Relaxed structures: Fd-3m ZnAl2S4(110) on Pm-3m BaSnO3(110)

1 cell of ZnAl2S4(110) on 3 of BaSnO3(110), with [1-10] along [1-11]; the film is strained by +1.2% and +1.2% in the plane and −0.6% along its normal. The learned potential PET-MAD placed the film on the substrate, for up to three pairs of terminations. DFT then relaxed up to 6 Å on each side of the interface, with the rest of the substrate held and the rest of the film rigid, and the same atoms of each slab alone.

The interface (24 Al, 21 Ba, 63 O, 48 S, 21 Sn and 12 Zn atoms), relaxed in r2SCAN+rVV10:
189
Lattice="4.1233 5.8312 0 -8.2465 5.8312 0 0 0 56" pbc="T T F"
O -6.184 4.471 6.841
O -2.061 4.47 6.841
O 2.063 4.471 6.841
Ba -4.122 5.684 7.85
Ba 0.001 5.684 7.85
Ba -4.122 11.515 7.85
O 0.001 2.621 7.993
O -4.122 8.452 7.993
O 0.001 8.452 7.993
Sn -2.06 2.974 8.09
Sn 2.063 2.974 8.09
Sn -2.06 8.805 8.09
O -6.185 7.136 9.289
O -2.061 7.136 9.289
O 2.062 7.136 9.289
O -2.065 4.23 9.662
O 2.058 4.23 9.662
O -2.065 10.061 9.662
O -0.001 0.017 10.921
Sn -6.185 5.826 10.924
O -4.124 5.848 10.921
Sn -2.062 5.826 10.924
O -0.001 5.848 10.921
Sn 2.061 5.826 10.924
Ba -0.002 2.889 10.971
Ba -4.126 8.72 10.971
Ba -0.003 8.72 10.971
O -2.062 1.458 12.393
O -6.185 4.373 12.393
O -2.062 4.373 12.393
O 2.062 4.373 12.393
O -6.185 7.289 12.393
O -2.062 7.289 12.393
Ba 0 0 13.851
O -4.123 2.916 13.851
Sn -2.062 2.916 13.851
O 0 2.916 13.851
Sn 2.062 2.916 13.851
Ba -4.123 5.831 13.851
Ba 0 5.831 13.851
O -4.123 8.747 13.851
Sn -2.062 8.747 13.851
O -2.062 1.458 15.309
O -6.185 4.373 15.309
O -2.062 4.373 15.309
O 2.062 4.373 15.309
O -6.185 7.289 15.309
O -2.062 7.289 15.309
O 0 0 16.767
Ba -4.123 2.916 16.767
Ba 0 2.916 16.767
Sn -6.185 5.831 16.767
O -4.123 5.831 16.767
Sn -2.062 5.831 16.767
O 0 5.831 16.767
Sn 2.062 5.831 16.767
Ba -4.123 8.747 16.767
O -2.062 1.458 18.225
O -6.185 4.373 18.225
O -2.062 4.373 18.225
O 2.062 4.373 18.225
O -6.185 7.289 18.225
O -2.062 7.289 18.225
Ba 0 0 19.682
O -4.123 2.916 19.682
Sn -2.062 2.916 19.682
O 0 2.916 19.682
Sn 2.062 2.916 19.682
Ba -4.123 5.831 19.682
Ba 0 5.831 19.682
O -4.123 8.747 19.682
Sn -2.062 8.747 19.682
O -2.062 1.458 21.14
O -6.185 4.373 21.14
O -2.062 4.373 21.14
O 2.062 4.373 21.14
O -6.185 7.289 21.14
O -2.062 7.289 21.14
O 0.008 0.014 22.569
Ba 0.004 2.892 22.597
Sn -6.205 5.846 22.605
Sn -2.043 5.817 22.589
Sn 2.075 5.819 22.608
O -4.125 5.856 22.561
O 0.001 5.852 22.602
Ba 0.003 8.713 22.565
Ba -4.126 8.763 22.566
O 2.037 4.237 23.856
O -2.083 4.251 23.928
O -6.142 4.372 24.029
O 2.048 7.147 24.197
O -6.18 7.196 24.214
O -2.048 7.177 24.188
Ba -4.091 5.741 25.312
O -4.067 8.664 25.347
O 0.001 2.793 25.456
Sn -2.059 2.9 25.475
Sn 2.092 2.989 25.459
O -0.05 8.632 25.455
Sn -2.068 8.807 25.468
Ba 0.073 5.748 25.616
Ba -4.13 11.63 25.96
O 2.063 4.515 26.638
O -2.116 4.581 26.642
O -2.14 9.988 27.103
S -2.019 1.777 27.824
S -4.858 6.791 27.916
Al -2.29 4.062 28.278
Al -5.901 4.896 28.677
S -7.88 5.922 29.361
S -1.672 5.916 29.413
S -4.103 3.597 29.546
Zn 0.383 7.041 29.487
S 2.271 3.56 29.558
Al -4.452 7.79 29.883
Zn 0.58 2.201 30.053
S -2.934 9.099 30.947
Al -4.835 10.607 31.192
Al -2.877 4.873 31.324
S -4.877 6.107 31.28
S -0.89 3.315 31.41
S 1.42 6.223 31.387
Zn -1.854 8.431 32.923
S 0.128 0.338 33.002
Al -1.809 1.857 33.041
S -3.726 3.381 33.019
S 2.335 3.514 33.032
Al 0.287 4.772 33.004
S -1.754 6.071 33.021
Zn -5.939 7.019 33.1
S -0.835 3.369 34.651
S 1.386 6.178 34.651
Al -2.817 4.774 34.778
Al 3.367 4.775 34.78
S -4.798 6.176 34.903
S -2.897 9.201 34.907
Zn 0.288 2.584 36.532
S -3.849 3.477 36.533
Al -5.91 4.774 36.533
S -7.964 6.072 36.532
S -1.944 6.179 36.532
Zn 0.263 6.967 36.533
Al -3.848 7.688 36.532
S -5.749 9.198 36.532
S -4.799 6.178 38.159
S -2.897 9.201 38.159
Al -2.817 4.775 38.288
Al 3.368 4.774 38.286
S -0.835 3.369 38.415
S 1.387 6.176 38.412
S 0.117 0.348 40.041
Al -1.787 1.857 40.04
S -3.688 3.367 40.04
S 2.335 3.477 40.042
Al 0.275 4.774 40.041
S -1.779 6.072 40.04
Zn -5.922 6.967 40.042
Zn -1.774 8.415 40.041
S -0.835 3.369 41.668
S 1.386 6.178 41.668
Al -2.817 4.774 41.794
Al 3.367 4.775 41.797
S -4.798 6.176 41.92
S -2.897 9.201 41.924
Zn 0.128 7.063 43.416
Al -5.877 4.729 43.545
S -7.928 6.092 43.5
Al -3.796 7.674 43.546
S -5.765 9.156 43.501
Zn 0.22 2.629 43.596
S -3.827 3.51 43.582
S -1.964 6.146 43.582
S -4.741 6.134 45.181
S 1.402 6.162 45.186
S -2.908 9.211 45.205
Al -4.851 10.588 45.157
S -0.853 3.382 45.577
Al -2.807 4.765 45.6
Zn -6.152 7.131 46.525
S 0.066 0.473 46.905
Al -2.083 1.748 46.89
S 2.199 3.489 46.902
Al 0.279 5.083 46.889
S -3.702 3.299 47.196
S -1.718 6.102 47.191
Zn -1.897 8.496 47.364
Al -4.747 10.509 48.364
S 1.57 6.043 48.677
S -3.11 9.355 49.145

The strained slab of Fd-3m ZnAl2S4(110) alone (24 Al, 48 S and 12 Zn atoms), relaxed in r2SCAN+rVV10:
84
Lattice="4.1233 5.8312 0 -8.2465 5.8312 0 0 0 34.56" pbc="T T F"
S -1.45 2.851 6.619
S -4.741 5.856 6.675
Al -2.889 4.561 7.195
S -5.659 9.03 8.117
S -7.914 5.96 8.177
Zn 1.598 7.491 8.227
Zn 0.426 2.452 8.258
S -1.931 6.195 8.397
Al -4.035 7.386 8.436
Al -5.916 4.933 8.534
S -4.087 3.33 8.652
S -2.95 9.111 9.832
Al -4.885 10.51 9.835
S 1.486 6.127 10.037
S -0.786 3.336 10.166
Al -2.778 4.759 10.156
S -4.807 6.105 10.178
S 0.132 0.267 11.789
Al -1.71 1.781 11.782
S 2.346 3.485 11.772
Al 0.295 4.708 11.834
S -1.716 6.045 11.841
Zn -1.757 8.409 11.755
S -3.638 3.296 11.861
Zn -6.028 7.023 11.953
S -0.802 3.322 13.432
S 1.419 6.131 13.432
Al -2.784 4.727 13.559
Al -4.846 10.559 13.561
S -4.764 6.13 13.685
S -2.863 9.154 13.688
Zn 0.321 2.537 15.314
S -3.816 3.43 15.315
Al -5.877 4.727 15.314
S -7.931 6.026 15.313
S -1.911 6.133 15.314
Zn 0.296 6.92 15.315
Al -3.815 7.641 15.313
S -5.716 9.151 15.313
S -4.766 6.131 16.941
S -2.864 9.154 16.941
Al -2.784 4.728 17.07
Al -4.846 10.559 17.067
S -0.802 3.322 17.197
S 1.42 6.13 17.193
S 0.15 0.301 18.822
Al -1.753 1.81 18.821
S -3.654 3.32 18.822
S 2.368 3.43 18.823
Al 0.308 4.727 18.823
S -1.746 6.026 18.822
Zn -5.889 6.92 18.823
Zn -1.741 8.368 18.822
S -0.802 3.322 20.449
S 1.419 6.131 20.449
Al -2.784 4.727 20.576
Al -4.846 10.559 20.578
S -4.764 6.13 20.702
S -2.863 9.154 20.705
Zn 0.161 7.016 22.198
Al -5.844 4.682 22.326
S -7.895 6.045 22.281
Al -3.762 7.627 22.327
S -5.731 9.109 22.283
Zn 0.253 2.582 22.378
S -3.794 3.463 22.364
S -1.931 6.099 22.364
Al -4.818 10.541 23.939
S -4.708 6.087 23.962
S 1.435 6.115 23.968
S -2.875 9.164 23.986
S -0.819 3.335 24.358
Al -2.774 4.718 24.381
Zn -6.119 7.084 25.306
S 0.099 0.426 25.686
Al -2.05 1.702 25.671
S 2.233 3.442 25.684
Al 0.312 5.036 25.67
S -3.669 3.252 25.977
S -1.685 6.055 25.972
Zn -1.863 8.449 26.146
Al -4.714 10.462 27.145
S 1.603 5.996 27.459
S -3.076 9.308 27.927
